Relaxed point defects in ZrN4TiZn2 (Pc)

Each is one defect in a periodic cell, named by the atoms that it adds and removes. Nearby atoms may have rearranged, and its site needn't be the most stable one. Unless it was free, the lattice is the bulk crystal's, which may come from another functional.

One interstitial Zr atom (N64Ti16Zn32Zr17, charge +4), loosely relaxed in r2SCAN:
129
Lattice="-10.4989 -6.528 0.0046 10.4989 -6.528 -0.0046 -0.0246 -6.528 11.3288" pbc="T T T"
Zr 0.043 -10.605 0.027
Zr 0.018 -7.384 0.002
Zr 0.025 -4.079 0.009
N -1.319 -12.257 0.944
N -1.309 -9 0.936
N 3.553 -5.815 0.945
N -1.328 -5.749 0.95
Zn 5.611 -5.744 0.935
N -1.315 -2.463 0.945
Ti -4.904 -8.993 0.99
Ti 5.613 -8.981 1.003
N -6.93 -5.794 0.967
Zn -4.864 -5.752 0.975
N -6.848 -8.936 1.057
N 3.674 -8.945 1.057
Zn -2.364 -10.634 1.866
N 0.984 -10.631 1.903
N -4.29 -7.453 1.857
N -9.455 -7.378 1.896
Zn -2.373 -7.38 1.886
N 1.051 -7.374 1.887
Ti 3.013 -7.375 1.912
N 6.207 -7.431 1.852
Ti -7.496 -7.346 1.899
Zn 8.123 -7.34 1.865
Zn -2.371 -4.135 1.867
N 0.956 -4.1 1.904
Zn 2.971 -4.141 1.857
N -4.302 -10.58 1.959
Zn 3.002 -10.629 1.952
N -4.303 -4.049 1.967
Zr 0.004 -12.226 2.799
Zr 0.005 -9.023 2.849
Zr -0.004 -5.737 2.796
Zr -0.022 -2.491 2.806
N -6.97 -7.268 3.749
N -1.392 -13.886 3.776
N -6.852 -10.774 3.825
Ti -4.909 -10.657 3.8
Ti 5.564 -10.657 3.809
N -1.335 -10.627 3.763
Zn -4.911 -7.36 3.765
N -1.352 -7.37 3.78
Zn 5.581 -7.375 3.758
N 3.518 -7.339 3.765
N -1.36 -4.116 3.774
N 3.625 -10.719 3.882
Zn -7.557 -9.037 4.218
Zn -2.415 -12.193 4.649
N 0.998 -12.277 4.74
N -4.322 -12.205 4.663
N -9.563 -9.001 4.714
Zn -2.378 -8.992 4.698
N 0.955 -8.998 4.738
Zn 8.061 -8.998 4.67
Zn -2.429 -5.818 4.66
Ti 2.961 -5.802 4.696
N -4.327 -5.674 4.68
N 1.011 -5.726 4.726
Ti 2.964 -12.266 4.765
N -4.323 -9.06 4.788
N 6.145 -9.065 4.78
Zn 2.974 -9.025 4.772
Zr -0.247 -13.833 5.599
Zr -0.028 -7.411 5.639
Zr -0.21 -4.161 5.61
Zr -0.004 -10.595 5.675
Zn 1.76 -15.471 6.43
N -1.37 -15.536 6.6
N -6.946 -12.439 6.568
Zn -4.834 -12.345 6.57
N -1.399 -12.269 6.617
N 3.557 -12.273 6.613
Zn 5.615 -12.24 6.598
N -1.373 -9.003 6.61
Ti 5.581 -9.013 6.645
Ti -4.869 -8.942 6.634
N -1.355 -5.733 6.62
N 3.643 -8.989 6.701
N -6.831 -8.906 6.779
N -4.329 -13.992 7.533
N 1.105 -13.919 7.525
N -9.392 -10.582 7.518
N -4.305 -7.42 7.528
Zn -2.421 -13.903 7.592
N -4.455 -10.586 7.638
Zn -2.428 -10.648 7.55
N 0.95 -10.642 7.562
Zn 2.965 -10.63 7.639
N 6.181 -10.579 7.628
Zn 8.101 -10.649 7.569
Ti 2.984 -7.466 7.589
Zn -2.377 -7.359 7.557
N 1.032 -7.373 7.552
Ti 3.11 -13.736 7.688
Zr -7.279 -10.753 7.68
Zr 0.001 -12.231 8.488
Zr -0.012 -9.037 8.51
Zr -0.031 -5.747 8.502
Zr -0.117 -15.532 8.587
N -1.313 -17.158 9.422
N -1.343 -13.91 9.436
N -6.981 -13.814 9.432
N -1.353 -10.645 9.422
N -1.321 -7.327 9.431
Zn -4.913 -13.898 9.459
Zn 5.641 -13.868 9.477
N 3.576 -13.791 9.509
Ti 5.584 -10.634 9.489
N 3.645 -10.669 9.557
Ti -4.812 -10.638 9.58
N -6.784 -10.686 9.666
Zn -2.395 -15.518 10.443
N 0.965 -15.519 10.373
N -9.439 -12.255 10.373
Zn -2.353 -12.285 10.404
N 1.029 -12.255 10.377
N -4.27 -12.219 10.375
Ti 2.995 -12.229 10.449
N 6.216 -12.172 10.351
Zn 8.127 -12.25 10.41
Zn -2.336 -8.972 10.4
N 0.951 -8.997 10.386
N -4.321 -15.577 10.462
Zn 2.964 -15.459 10.501
Ti -7.491 -12.309 10.49
N -4.266 -9.029 10.482
Zn 2.964 -8.988 10.453
Zr -0.006 -7.391 11.32

One interstitial Zr atom (N64Ti16Zn32Zr17, charge +3, atomic moments summing to 0.7 μB), loosely relaxed in r2SCAN:
129
Lattice="-10.4989 -6.528 0.0046 10.4989 -6.528 -0.0046 -0.0246 -6.528 11.3288" pbc="T T T"
Zr 0.029 -10.608 0.032
Zr 0.016 -7.384 0.001
Zr 0.021 -4.087 0.009
N -1.316 -8.997 0.939
N -6.943 -5.799 0.937
N 3.554 -5.816 0.946
Zn 5.615 -5.744 0.932
N -1.322 -2.471 0.947
N -1.334 -12.257 0.954
Ti -4.907 -8.992 0.99
Ti 5.608 -8.983 1.002
Zn -4.883 -5.756 0.964
N -1.336 -5.752 0.953
N -6.848 -8.942 1.058
N 3.67 -8.95 1.059
Zn -2.368 -10.639 1.869
N 0.976 -10.63 1.912
Zn 2.996 -10.647 1.936
N -4.294 -7.451 1.856
N -9.463 -7.379 1.898
Zn -2.377 -7.38 1.888
N 1.045 -7.374 1.888
Ti 3.008 -7.378 1.911
N 6.203 -7.433 1.852
Ti -7.503 -7.338 1.882
Zn 8.12 -7.342 1.863
Zn -2.375 -4.132 1.865
N 0.954 -4.101 1.904
Zn 2.968 -4.143 1.861
N -4.306 -10.58 1.961
N -4.309 -4.054 1.965
Zr 0.004 -12.232 2.8
Zr -0.012 -5.734 2.796
Zr -0.024 -2.489 2.808
Zr -0.001 -9.024 2.853
N -6.971 -7.26 3.736
N -1.397 -13.888 3.776
N -6.854 -10.77 3.829
Ti -4.911 -10.654 3.804
Ti 5.56 -10.655 3.808
N -1.34 -10.625 3.766
Zn -4.916 -7.355 3.764
N -1.36 -7.37 3.782
Zn 5.578 -7.374 3.757
N 3.516 -7.344 3.761
N -1.368 -4.115 3.771
N 3.622 -10.713 3.873
Zn -7.554 -9.027 4.218
Zn -2.409 -12.193 4.646
N 1 -12.272 4.739
N -4.315 -12.205 4.657
N -9.559 -8.987 4.705
Zn -2.386 -8.992 4.708
N 0.95 -8.999 4.737
Zn 8.059 -9.001 4.676
Zn -2.427 -5.813 4.665
Ti 2.957 -5.806 4.693
N -4.325 -5.671 4.682
N 1.007 -5.725 4.717
Ti 2.966 -12.262 4.76
N -4.333 -9.055 4.79
N 6.141 -9.064 4.779
Zn 2.97 -9.022 4.783
Zr -0.243 -13.829 5.595
Zr -0.038 -7.405 5.649
Zr -0.215 -4.156 5.614
Zr -0.004 -10.595 5.68
Zn 1.766 -15.464 6.426
N -6.923 -12.449 6.542
N -1.379 -15.531 6.597
Zn -4.824 -12.347 6.564
N -1.404 -12.27 6.617
N 3.557 -12.264 6.607
Zn 5.615 -12.241 6.602
N -1.382 -9.007 6.609
Ti 5.578 -9.013 6.649
Ti -4.878 -8.932 6.642
N -1.333 -5.73 6.628
N 3.647 -8.974 6.706
N -6.833 -8.887 6.805
N -4.326 -13.99 7.536
N 1.098 -13.905 7.518
Zn -2.433 -10.646 7.547
N -9.403 -10.531 7.479
N -4.285 -7.415 7.531
N 1.028 -7.424 7.527
Zn -2.42 -13.906 7.593
Zn 8.117 -10.678 7.596
N -4.46 -10.584 7.633
N 0.944 -10.644 7.566
Zn 2.961 -10.618 7.632
N 6.191 -10.581 7.631
Ti 2.975 -7.438 7.615
Zn -2.353 -7.326 7.585
Ti 3.098 -13.728 7.684
Zr -7.286 -10.812 7.701
Zr 0.003 -12.235 8.482
Zr -0.03 -9.028 8.514
Zr 0.162 -5.728 8.492
Zr -0.125 -15.53 8.581
N -1.29 -17.16 9.425
N -1.35 -13.911 9.44
N -1.362 -10.65 9.423
N -1.311 -7.331 9.435
N -6.966 -13.859 9.452
Zn -4.909 -13.904 9.463
Zn 5.641 -13.865 9.476
N 3.579 -13.791 9.511
Ti 5.587 -10.641 9.489
N 3.648 -10.682 9.552
Ti -4.803 -10.634 9.581
N -6.753 -10.668 9.683
Zn -2.392 -15.52 10.442
N 0.962 -15.519 10.374
N -9.455 -12.256 10.445
Ti -7.506 -12.311 10.43
Zn -2.353 -12.286 10.404
N 1.027 -12.258 10.375
Zn 8.152 -12.251 10.371
N -4.268 -12.223 10.374
Ti 2.993 -12.235 10.448
N 6.233 -12.171 10.352
Zn -2.336 -8.972 10.398
N 0.943 -9.004 10.392
N -4.318 -15.585 10.465
Zn 2.964 -15.458 10.499
N -4.263 -9.021 10.487
Zn 2.956 -9.01 10.458
Zr -0.03 -7.384 11.309

One interstitial Ti atom (N64Ti17Zn32Zr16, charge +4), relaxed in r2SCAN:
129
Lattice="-10.4989 -6.528 0.0046 10.4989 -6.528 -0.0046 -0.0246 -6.528 11.3288" pbc="T T T"
Zr 0.024 -10.578 0.023
Zr -0.008 -7.352 0.004
Zr 0.027 -4.059 0.001
N -1.342 -12.241 0.947
N -1.339 -8.97 0.935
N -6.976 -5.759 0.914
N 3.524 -5.787 0.921
Zn -4.913 -5.726 0.924
N -1.346 -5.707 0.945
Zn 5.578 -5.719 0.932
Ti -4.936 -8.959 0.967
Ti 5.573 -8.977 0.975
N -6.873 -8.903 1.028
N 3.638 -8.918 1.022
N -1.308 -2.439 0.956
N -4.311 -7.417 1.82
N 6.177 -7.423 1.823
Zn -2.392 -4.097 1.843
Zn 2.963 -4.105 1.845
N -4.317 -10.556 1.917
Zn -2.381 -10.611 1.85
N 0.95 -10.606 1.898
Zn 2.967 -10.605 1.914
N -9.477 -7.357 1.896
Ti -7.51 -7.309 1.868
Zn -2.394 -7.337 1.867
N 1.025 -7.346 1.884
Ti 2.991 -7.348 1.899
Zn 8.094 -7.33 1.857
N 0.949 -4.063 1.914
N -4.328 -4.033 1.939
Zr -0.02 -12.203 2.802
Zr -0.02 -8.992 2.839
Zr -0.011 -5.705 2.8
Zr -0.029 -2.465 2.8
Ti -4.93 -10.659 3.749
Zn 5.523 -7.352 3.731
Zn -4.923 -7.335 3.724
N -6.977 -7.223 3.719
N -1.401 -13.885 3.763
N -6.865 -10.741 3.792
N -1.359 -10.607 3.757
Ti 5.521 -10.625 3.767
N -1.377 -7.343 3.764
N 3.468 -7.284 3.76
N -1.368 -4.059 3.758
N 3.583 -10.692 3.855
Zn -7.471 -8.993 4.28
N -4.341 -12.194 4.631
Zn -2.443 -12.168 4.62
Zn -2.435 -5.796 4.611
N -4.322 -5.648 4.615
N 0.96 -12.249 4.738
N -4.333 -9.055 4.727
Zn -2.386 -8.977 4.674
N 0.916 -8.964 4.739
N 6.085 -9.044 4.747
Zn 8.002 -8.96 4.66
N 0.95 -5.687 4.738
Ti 2.92 -5.738 4.72
Ti 2.928 -12.239 4.752
Zn 2.945 -8.982 4.753
N -9.485 -8.974 4.881
Zr -0.318 -13.804 5.625
Zr -0.06 -7.375 5.646
Zr -0.306 -4.14 5.625
Zr -0.023 -10.582 5.661
Zn -4.928 -12.297 6.538
Zn 5.634 -12.084 6.475
N -1.498 -15.506 6.575
Ti 1.828 -15.475 6.619
N -6.989 -12.366 6.554
N -1.4 -12.246 6.618
N 3.555 -12.235 6.579
Ti -4.828 -9.105 6.566
Ti 5.524 -8.959 6.621
N -1.436 -8.948 6.613
N -1.432 -5.704 6.624
N -6.771 -8.965 6.73
N 3.594 -8.933 6.688
N 0.995 -14.022 7.456
N -4.384 -13.945 7.501
N -9.489 -10.459 7.473
N -4.567 -7.408 7.51
N 0.991 -7.324 7.548
Zn -2.487 -13.841 7.582
N -4.311 -10.615 7.6
Zn -2.366 -10.638 7.566
N 0.93 -10.61 7.55
Zn 2.95 -10.606 7.616
Zn 8.042 -10.605 7.567
N 6.128 -10.532 7.615
Ti 2.963 -7.37 7.569
Zn -2.508 -7.332 7.571
Ti 3.9 -13.732 7.659
Zn -7.369 -10.888 7.747
Zr 0.037 -12.223 8.475
Zr -0.027 -8.995 8.505
Zr -0.05 -5.723 8.499
Zr -0.261 -15.492 8.609
N -1.374 -17.139 9.426
Zn -4.954 -13.859 9.429
N -1.396 -13.855 9.44
N -7.008 -13.794 9.42
N -1.323 -10.627 9.427
N -1.384 -7.306 9.418
N 3.589 -13.791 9.504
N 3.624 -10.657 9.542
Ti -4.896 -10.639 9.49
Ti 5.553 -10.601 9.478
N -6.835 -10.651 9.593
Zn 5.677 -13.878 9.656
N -4.308 -12.181 10.336
N -4.367 -15.539 10.439
N 0.902 -15.487 10.361
Zn 2.924 -15.481 10.421
N -9.494 -12.222 10.352
Ti -7.524 -12.249 10.412
Zn -2.387 -12.228 10.388
N 1.02 -12.243 10.366
Ti 2.98 -12.228 10.416
Zn 8.116 -12.214 10.419
N 6.206 -12.131 10.351
Zn -2.344 -8.981 10.395
N 0.928 -8.96 10.379
Zn 2.95 -8.952 10.414
Zn -2.45 -15.473 10.484
N -4.272 -9.068 10.463
Zr -0.028 -7.355 11.315

One interstitial Ti atom (N64Ti17Zn32Zr16, charge +3, atomic moments summing to 0.8 μB), loosely relaxed in r2SCAN:
129
Lattice="-10.4989 -6.528 0.0046 10.4989 -6.528 -0.0046 -0.0246 -6.528 11.3288" pbc="T T T"
Zr 0.019 -10.575 0.021
Zr -0.012 -7.345 0.009
Zr 0.027 -4.058 0.002
N -1.344 -8.967 0.941
N -6.976 -5.765 0.913
N 3.523 -5.794 0.913
Zn -4.914 -5.723 0.925
Zn 5.578 -5.722 0.927
N -1.346 -12.239 0.952
Ti -4.936 -8.963 0.965
Ti 5.572 -8.975 0.968
N -6.871 -8.909 1.022
N 3.636 -8.924 1.013
N -1.347 -5.7 0.956
N -1.303 -2.433 0.964
N -4.309 -7.417 1.813
N 6.177 -7.423 1.822
Zn 2.965 -4.108 1.844
N -4.317 -10.559 1.912
Zn -2.381 -10.61 1.854
N 0.946 -10.603 1.9
Zn 2.964 -10.609 1.909
Ti 2.991 -7.352 1.891
N -9.472 -7.349 1.9
Ti -7.506 -7.318 1.872
Zn -2.393 -7.33 1.877
N 1.025 -7.343 1.887
Zn 8.095 -7.332 1.871
Zn -2.383 -4.085 1.85
N 0.951 -4.06 1.919
N -4.321 -4.028 1.937
Zr -0.023 -12.204 2.809
Zr -0.021 -8.988 2.844
Zr -0.009 -5.699 2.807
Zr -0.008 -2.455 2.818
Ti -4.928 -10.659 3.749
Zn 5.525 -7.351 3.731
Zn -4.915 -7.335 3.722
N -6.97 -7.233 3.716
N -1.406 -13.883 3.765
N -6.862 -10.745 3.78
N 3.589 -10.687 3.844
N -1.358 -10.603 3.758
Ti 5.524 -10.626 3.765
N -1.372 -7.338 3.771
N 3.47 -7.287 3.752
N -1.357 -4.055 3.768
Zn -7.414 -8.998 4.369
N -4.341 -12.197 4.634
Zn -2.442 -12.164 4.63
Zn -2.426 -5.787 4.626
N -4.313 -5.646 4.612
N 0.955 -12.244 4.74
Ti 2.929 -12.242 4.738
N -4.323 -9.055 4.705
Zn -2.384 -8.974 4.681
N 0.918 -8.96 4.74
Zn 2.947 -8.984 4.747
N 6.087 -9.043 4.745
Zn 8.006 -8.963 4.665
N 0.958 -5.681 4.741
Ti 2.927 -5.739 4.713
N -9.478 -8.947 4.9
Zr -0.316 -13.795 5.638
Zr -0.276 -4.12 5.639
Zr -0.022 -10.578 5.67
Zr -0.059 -7.371 5.654
N -6.987 -12.391 6.544
Zn -4.927 -12.292 6.545
N 3.553 -12.242 6.542
Zn 5.633 -12.108 6.482
N -1.509 -15.51 6.578
N -1.415 -12.232 6.618
Ti -4.831 -9.101 6.561
N -6.766 -9.049 6.633
Ti 5.522 -8.966 6.619
N -1.422 -8.943 6.614
N -1.417 -5.695 6.628
Ti 1.84 -15.431 6.653
N 3.593 -8.943 6.685
N -4.39 -13.952 7.502
N 0.921 -13.976 7.487
N -9.486 -10.445 7.498
N -4.534 -7.401 7.502
Zn -2.493 -13.835 7.582
Ti 3.868 -13.771 7.618
N -4.309 -10.625 7.612
Zn -2.369 -10.627 7.573
N 0.927 -10.606 7.555
Zn 2.946 -10.629 7.597
Zn 8.041 -10.608 7.565
N 6.126 -10.536 7.611
Ti 2.962 -7.38 7.568
Zn -2.517 -7.321 7.576
N 0.993 -7.32 7.554
Zn -7.365 -10.887 7.707
Zr 0.032 -12.232 8.474
Zr -0.035 -8.995 8.508
Zr -0.041 -5.707 8.501
Zr -0.276 -15.48 8.605
N -1.384 -17.141 9.432
Zn -4.956 -13.862 9.431
N -7.009 -13.801 9.421
N -1.334 -10.609 9.442
N -1.377 -7.301 9.425
N -1.415 -13.85 9.456
N 3.584 -13.815 9.496
N 3.618 -10.669 9.529
Ti -4.898 -10.638 9.486
Ti 5.547 -10.613 9.472
Zn 5.669 -13.878 9.61
N -6.84 -10.662 9.569
N -4.313 -12.183 10.339
N 6.203 -12.139 10.347
N -4.372 -15.547 10.435
N 0.893 -15.482 10.368
Zn 2.92 -15.491 10.405
Ti -7.522 -12.25 10.408
Ti 2.983 -12.253 10.399
N -9.491 -12.218 10.36
Zn -2.391 -12.214 10.395
N 1.017 -12.243 10.371
Zn 8.114 -12.214 10.415
Zn -2.349 -8.977 10.397
N 0.927 -8.957 10.385
Zn 2.948 -8.965 10.409
Zn -2.455 -15.47 10.488
N -4.277 -9.063 10.46
Zr -0.034 -7.35 11.32

N in place of one Zn atom (N65Ti16Zn31Zr16, charge +1), loosely relaxed in r2SCAN:
128
Lattice="-10.4989 -6.528 0.0046 10.4989 -6.528 -0.0046 -0.0246 -6.528 11.3288" pbc="T T T"
Zr 0.021 -10.599 0.012
Zr -0.014 -4.077 0.016
Zn 5.493 -5.534 0.799
N -1.343 -8.987 0.927
Ti -4.926 -8.881 0.908
N -6.968 -5.759 0.917
N 3.516 -5.779 0.911
Zn -4.916 -5.657 0.924
N -1.381 -5.716 0.947
N -1.354 -12.261 0.968
N -6.859 -8.901 1.002
N -1.353 -2.438 0.957
N 3.717 -8.899 1.063
Ti 5.6 -8.857 1.077
N -4.314 -7.359 1.808
Zn -2.362 -10.616 1.859
N 0.977 -10.61 1.9
N -4.31 -10.452 1.853
N -9.442 -7.365 1.882
Zn -2.391 -7.354 1.888
N 0.994 -7.36 1.87
Ti -7.488 -7.329 1.898
Ti 2.943 -7.324 1.924
Zn -2.378 -4.083 1.888
N 0.95 -4.12 1.888
Zn 2.95 -4.076 1.887
N -4.325 -3.942 1.934
Zn 3.001 -10.61 1.951
Zn 8.232 -7.374 1.96
N 6.277 -7.186 2.155
Zr 0.033 -12.227 2.812
Zr -0.006 -9.001 2.847
Zr -0.061 -5.708 2.819
Zr 0.045 -2.493 2.858
N 5.798 -6.346 3.081
Ti -4.979 -10.659 3.655
Zn -4.92 -7.373 3.736
N 3.351 -7.266 3.743
N -1.264 -13.925 3.797
N -6.856 -10.693 3.82
N -1.347 -10.655 3.762
Ti 5.588 -10.634 3.827
N -1.392 -7.372 3.78
N -6.972 -7.299 3.751
N -1.345 -4.097 3.768
N 3.648 -10.676 3.879
N -4.085 -12.432 4.126
Zn -2.249 -12.353 4.73
Ti 3.017 -12.263 4.74
N 1.055 -12.248 4.722
N -4.35 -9.164 4.718
N -9.516 -9.016 4.748
Zn -7.501 -8.992 4.747
Zn -2.4 -9.026 4.687
N 0.933 -8.988 4.731
Zn 2.994 -8.958 4.742
Zn 8.117 -8.982 4.707
N -4.327 -5.707 4.657
Zn -2.408 -5.735 4.731
N 0.975 -5.727 4.724
Ti 2.923 -5.742 4.71
N 6.22 -9.176 4.84
Zr -0.066 -7.391 5.643
Zr 0.032 -13.929 5.654
Zr 0.009 -10.601 5.677
Zr -0.035 -4.087 5.682
N -1.325 -15.515 6.611
N -6.98 -12.321 6.561
N -1.384 -12.266 6.598
N 3.521 -12.331 6.597
Zn 5.585 -12.272 6.583
Ti -4.938 -9.004 6.603
N -1.375 -9.002 6.595
Ti 5.566 -8.987 6.599
N -1.387 -5.733 6.627
N -6.855 -8.944 6.684
N 3.621 -8.931 6.687
Zn -5.036 -12.277 6.893
N -4.286 -13.956 7.48
Zn -2.372 -13.904 7.547
Zn -2.386 -10.627 7.539
Zn 8.103 -10.629 7.544
N -4.331 -7.469 7.493
N 1.006 -7.37 7.541
Ti 2.957 -7.363 7.547
N 1.045 -13.889 7.565
Ti 3.003 -13.886 7.574
N -9.561 -10.64 7.574
Zn -7.557 -10.626 7.583
N -4.34 -10.57 7.62
N 0.932 -10.63 7.57
Zn 2.956 -10.634 7.576
N 6.16 -10.578 7.603
Zn -2.407 -7.366 7.557
Zr 0.001 -15.542 8.509
Zr -0.047 -12.246 8.478
Zr -0.028 -9.013 8.507
Zr -0.049 -5.719 8.484
N -1.346 -17.149 9.441
Zn -4.933 -13.862 9.409
N -1.378 -13.876 9.445
Zn 5.561 -13.863 9.416
N -6.993 -13.802 9.396
N 3.511 -13.812 9.431
N -1.38 -10.615 9.436
Ti 5.559 -10.617 9.438
N -6.852 -10.655 9.523
N 3.626 -10.674 9.516
Ti -4.929 -10.563 9.516
N -1.383 -7.356 9.455
N 6.196 -12.175 10.311
N -4.343 -12.14 10.314
N -4.335 -15.543 10.391
Zn -2.391 -15.513 10.355
N 0.951 -15.507 10.409
Zn 2.976 -15.495 10.448
Zn 8.116 -12.257 10.393
N -9.473 -12.248 10.385
Ti -7.512 -12.243 10.395
Zn -2.416 -12.246 10.384
N 0.998 -12.238 10.375
Ti 2.953 -12.248 10.385
Zn -2.394 -8.961 10.398
N 0.922 -8.988 10.394
Zn 2.938 -8.966 10.395
N -4.345 -8.972 10.564
Zr -0.067 -13.902 11.307
Zr -0.028 -7.37 11.31

N in place of one Zn atom (N65Ti16Zn31Zr16, charge +3), loosely relaxed in r2SCAN:
128
Lattice="-10.4989 -6.528 0.0046 10.4989 -6.528 -0.0046 -0.0246 -6.528 11.3288" pbc="T T T"
Zr -0.006 -10.607 0.017
Zr 0 -0.807 0.002
Zn -5.074 -6.149 0.653
N -1.328 -12.203 0.945
N -1.323 -8.922 0.94
Ti 5.615 -8.911 0.897
N -6.985 -5.8 0.912
N 3.525 -5.791 0.929
Zn 5.576 -5.72 0.913
N -1.267 -2.336 0.878
N -6.874 -8.952 1.033
Ti -4.947 -9.049 0.97
N 3.717 -8.926 1.011
N -1.963 -5.292 1.191
N -2.886 -4.677 1.547
N 6.218 -7.438 1.81
Zn -2.362 -10.669 1.909
N -4.304 -10.592 1.947
N 0.995 -10.603 1.892
Zn 3.003 -10.631 1.897
N -4.335 -7.478 1.854
Ti -7.53 -7.372 1.916
N -9.461 -7.341 1.902
N 1.015 -7.294 1.883
Ti 2.99 -7.339 1.895
Zn 8.146 -7.343 1.852
N -3.892 -4.129 1.858
N 0.875 -4.112 1.878
Zn 2.912 -4.113 1.931
Zn -2.474 -7.722 2.117
Zr 0.003 -12.216 2.83
Zr 0.061 -8.986 2.849
Zr -0.113 -2.496 2.826
Zr 0.023 -5.659 2.974
N 3.536 -7.281 3.729
Zn 5.583 -7.333 3.749
N -1.369 -13.861 3.779
N 3.722 -10.661 3.828
Ti -4.92 -10.629 3.806
N -1.323 -10.593 3.769
Ti 5.62 -10.637 3.838
N -6.983 -7.273 3.758
Zn -4.954 -7.346 3.785
N -1.368 -7.317 3.771
N -6.857 -10.667 3.852
N -1.263 -4.09 3.889
Zn -2.378 -12.253 4.717
N -4.307 -12.181 4.659
N 1.059 -12.219 4.715
Ti 3.013 -12.239 4.727
N 6.197 -9.055 4.743
Zn -2.373 -9.005 4.743
N 0.973 -8.951 4.738
Zn 2.995 -8.962 4.742
Zn 8.147 -8.998 4.718
N -9.544 -8.943 4.711
N 1.063 -5.708 4.737
Ti 3.036 -5.721 4.732
N -4.291 -5.634 4.666
Zn -7.538 -8.967 4.751
N -4.316 -9.028 4.758
Zn -2.357 -5.661 4.769
Zr -0.002 -13.879 5.638
Zr 0.019 -10.586 5.669
Zr -0.046 -7.372 5.686
Zr 0.047 -4.015 5.686
N -1.324 -15.48 6.625
N -6.97 -12.307 6.589
N 3.525 -12.299 6.57
Zn -4.918 -12.25 6.587
N -1.347 -12.223 6.62
Zn 5.569 -12.244 6.605
Ti -4.923 -8.953 6.617
N -1.344 -8.958 6.601
Ti 5.584 -8.965 6.621
N -1.354 -5.709 6.636
N -6.852 -8.904 6.68
N 3.655 -8.914 6.675
N -4.293 -13.945 7.478
Zn -2.372 -13.866 7.484
Zn -2.379 -10.595 7.491
Zn 8.118 -10.617 7.543
N -4.314 -7.407 7.486
N 1.027 -7.339 7.545
N 1.039 -13.862 7.552
Ti 2.998 -13.858 7.559
N -9.528 -10.587 7.613
Zn -7.514 -10.602 7.569
N 0.959 -10.591 7.565
Zn 2.984 -10.608 7.58
N -4.324 -10.546 7.593
N 6.176 -10.547 7.592
Zn -2.399 -7.303 7.57
Ti 2.99 -7.338 7.553
Zr -0.024 -15.53 8.475
Zr 0.024 -12.207 8.483
Zr -0.025 -8.97 8.477
Zr -0.041 -5.673 8.481
N -1.352 -17.11 9.442
Zn -4.955 -13.916 9.363
N -6.997 -13.791 9.413
N 3.502 -13.775 9.418
Zn 5.557 -13.813 9.384
Ti -4.946 -10.581 9.431
N -1.36 -7.309 9.432
N -1.371 -13.835 9.492
N 3.636 -10.669 9.517
N -6.857 -10.643 9.504
N -1.373 -10.59 9.453
Ti 5.569 -10.622 9.453
Zn -2.499 -12.237 9.929
N -4.356 -12.166 10.277
N 6.184 -12.16 10.333
N -4.351 -15.559 10.447
Zn -2.404 -15.477 10.386
N 0.974 -15.474 10.404
Zn 2.995 -15.476 10.397
N -9.465 -12.182 10.379
Ti -7.533 -12.222 10.372
N 0.983 -12.202 10.425
Ti 2.958 -12.227 10.407
Zn 8.104 -12.223 10.362
N -4.327 -8.987 10.421
N 0.964 -8.952 10.371
Zn 2.986 -8.965 10.405
Zn -2.377 -8.891 10.378
Zr 0.039 -13.97 11.264
Zr -0.013 -10.444 11.292
